Relaxed crystal structures

Ba2PbCeO6 (R-3), relaxed in HSE06:
{"group": "R-3", "cell": {"a": 6.14, "c": 14.903}, "sites": [["Ba", "6c", 0, 0, 0.2489], ["Pb", "3a", 0, 0, 0], ["Ce", "3b", 0, 0, 0.5], ["O", "18f", 0.0044, 0.448, 0.7496]]}
